Relaxed structures: P63/mmc Ti(0001) on Immm CsS(011)

8 cells of Ti(0001) on 2 of CsS(011), with [1-100] along [100]; the film is strained by +1.1% and −1.7% in the plane and +0.1% along its normal. The learned potential PET-MAD placed the film on the substrate, for up to three pairs of terminations. DFT then relaxed up to 6 Å on each side of the interface, with the rest of the substrate held and the rest of the film rigid, and the same atoms of each slab alone.

The interface (Cs16S16Ti40), relaxed in r2SCAN+rVV10:
72
Lattice="5.1318 0 0 0 11.5195 0 0 0 44.8" pbc="T T F"
Cs 5.128 2.55 6.76
Cs 2.562 8.31 6.76
S 2.559 0.301 7.263
S 5.125 6.061 7.263
S 2.559 1.634 8.909
S 5.125 7.394 8.909
Cs 2.559 5.11 9.411
Cs 5.125 10.87 9.411
Cs 2.566 1.47 12.407
Cs 0 7.229 12.407
S 2.566 4.945 12.926
S 0 10.705 12.926
S 0 0.525 14.55
S 2.566 6.285 14.55
Cs 0 4.001 15.07
Cs 2.566 9.761 15.07
Cs 0 0.376 18.061
Cs 2.566 6.135 18.061
S 0 3.851 18.581
S 2.566 9.611 18.581
S 0 5.191 20.205
S 2.566 10.951 20.205
Cs 2.566 2.907 20.725
Cs 0 8.667 20.725
Cs 5.124 5.039 23.536
Cs 2.582 10.77 23.624
S 2.555 3.001 24.197
S 0.023 8.703 24.297
Cs 0.003 1.406 25.491
Cs 2.566 6.967 25.453
S 0.041 5.089 27.423
S 2.531 11.027 27.435
Ti 1.422 8.892 28.759
Ti 3.634 1.464 28.929
Ti 1.101 3.114 28.895
Ti 4.001 7.239 28.852
Ti 1.057 0.197 29.148
Ti 3.64 4.409 29.07
Ti 1.323 6.046 29.146
Ti 3.9 10.079 29.084
Ti 4.672 2.938 31.128
Ti 4.876 8.658 31.133
Ti 2.09 1.677 31.162
Ti 2.026 4.441 31.244
Ti 4.617 5.867 31.209
Ti 2.288 7.48 31.158
Ti 2.08 10.223 31.189
Ti 4.549 0.148 31.261
Ti 1.183 0.143 33.53
Ti 3.748 1.583 33.53
Ti 1.183 3.023 33.53
Ti 3.748 4.463 33.53
Ti 1.183 5.903 33.53
Ti 3.748 7.343 33.53
Ti 1.183 8.783 33.53
Ti 3.748 10.223 33.53
Ti 4.675 0.14 35.887
Ti 2.109 1.58 35.887
Ti 4.675 3.02 35.887
Ti 2.109 4.46 35.887
Ti 4.675 5.899 35.887
Ti 2.109 7.339 35.887
Ti 4.675 8.779 35.887
Ti 2.109 10.219 35.887
Ti 1.201 0.137 38.063
Ti 3.767 1.577 38.063
Ti 1.201 3.017 38.063
Ti 3.767 4.457 38.063
Ti 1.201 5.897 38.063
Ti 3.767 7.337 38.063
Ti 1.201 8.777 38.063
Ti 3.767 10.217 38.063

The strained slab of P63/mmc Ti(0001) alone (Ti40), relaxed in r2SCAN+rVV10:
40
Lattice="5.1318 0 0 0 11.5195 0 0 0 22.4" pbc="T T F"
Ti 1.231 0.106 6.683
Ti 3.797 1.547 6.685
Ti 1.231 2.986 6.686
Ti 3.797 4.427 6.683
Ti 1.231 5.866 6.686
Ti 3.797 7.306 6.685
Ti 1.231 8.746 6.684
Ti 3.797 10.187 6.686
Ti 4.726 0.108 8.84
Ti 2.158 1.544 8.838
Ti 4.723 2.988 8.838
Ti 2.159 4.426 8.84
Ti 4.724 5.866 8.838
Ti 2.158 7.307 8.839
Ti 4.725 8.745 8.839
Ti 2.157 10.186 8.837
Ti 1.218 0.107 11.202
Ti 3.784 1.547 11.202
Ti 1.218 2.987 11.202
Ti 3.784 4.427 11.202
Ti 1.218 5.867 11.202
Ti 3.784 7.307 11.202
Ti 1.218 8.747 11.202
Ti 3.784 10.187 11.202
Ti 4.71 0.104 13.559
Ti 2.145 1.544 13.559
Ti 4.71 2.984 13.559
Ti 2.145 4.423 13.559
Ti 4.71 5.864 13.559
Ti 2.145 7.303 13.559
Ti 4.71 8.743 13.559
Ti 2.145 10.183 13.559
Ti 1.236 0.101 15.735
Ti 3.802 1.541 15.735
Ti 1.236 2.981 15.735
Ti 3.802 4.421 15.735
Ti 1.236 5.861 15.735
Ti 3.802 7.301 15.735
Ti 1.236 8.741 15.735
Ti 3.802 10.181 15.735
